Relaxed crystal structures

ZrFeSi2 (Cmce), relaxed in r2SCAN:
{"group": "Cmce", "cell": {"a": 5.086, "b": 18.972, "c": 14.285}, "sites": [["Zr", "8f", 0, 0.0352, 0.174], ["Zr", "8f", 0, 0.1222, 0.9168], ["Zr", "8f", 0, 0.202, 0.6821], ["Fe", "8c", 0.25, 0.25, 0], ["Fe", "8e", 0.25, 0.1633, 0.25], ["Fe", "8f", 0, 0.0415, 0.6227], ["Si", "8d", 0.2406, 0, 0], ["Si", "8e", 0.25, 0.4169, 0.25], ["Si", "8f", 0, 0.0874, 0.3571], ["Si", "8f", 0, 0.1393, 0.5063], ["Si", "8f", 0, 0.1687, 0.1003], ["Si", "8f", 0, 0.2378, 0.3573]]}

ZrFeGe2 (Cmce), relaxed in r2SCAN:
{"group": "Cmce", "cell": {"a": 5.287, "b": 19.653, "c": 14.658}, "sites": [["Zr", "8f", 0, 0.0364, 0.1745], ["Zr", "8f", 0, 0.1207, 0.9205], ["Zr", "8f", 0, 0.2006, 0.6785], ["Fe", "8c", 0.25, 0.25, 0], ["Fe", "8e", 0.25, 0.1666, 0.25], ["Fe", "8f", 0, 0.0414, 0.6233], ["Ge", "8d", 0.2356, 0, 0], ["Ge", "8e", 0.25, 0.4168, 0.25], ["Ge", "8f", 0, 0.0864, 0.3529], ["Ge", "8f", 0, 0.139, 0.5091], ["Ge", "8f", 0, 0.168, 0.1013], ["Ge", "8f", 0, 0.2472, 0.3532]]}

ZrTi2Te (Cmcm), relaxed in r2SCAN:
{"group": "Cmcm", "cell": {"a": 3.874, "b": 19.983, "c": 4.11}, "sites": [["Zr", "4c", 0, 0.1965, 0.25], ["Ti", "4c", 0, 0.5559, 0.25], ["Ti", "4c", 0, 0.9478, 0.25], ["Te", "4c", 0, 0.3429, 0.25]]}

ZrTi2Te (I-4), relaxed in r2SCAN:
{"group": "I-4", "cell": {"a": 10.788, "c": 5.525}, "sites": [["Ti", "8g", 0.0798, 0.1002, 0.1846], ["Zr", "8g", 0.3542, 0.0205, 0.9873], ["Ti", "8g", 0.1843, 0.2166, 0.775], ["Te", "8g", 0.2734, 0.0328, 0.4826]]}

ZrMnGe2 (Pbam), relaxed in r2SCAN:
{"group": "Pbam", "cell": {"a": 9.486, "b": 10.388, "c": 8.022}, "sites": [["Zr", "4g", 0.167, 0.1814, 0], ["Zr", "8i", 0.1718, 0.4531, 0.2469], ["Mn", "4e", 0, 0, 0.2467], ["Mn", "8i", 0.0835, 0.7512, 0.2535], ["Ge", "4g", 0.0406, 0.6176, 0], ["Ge", "4g", 0.1307, 0.8981, 0], ["Ge", "4h", 0.0349, 0.6149, 0.5], ["Ge", "4h", 0.1261, 0.9077, 0.5], ["Ge", "8i", 0.1671, 0.1816, 0.3437]]}
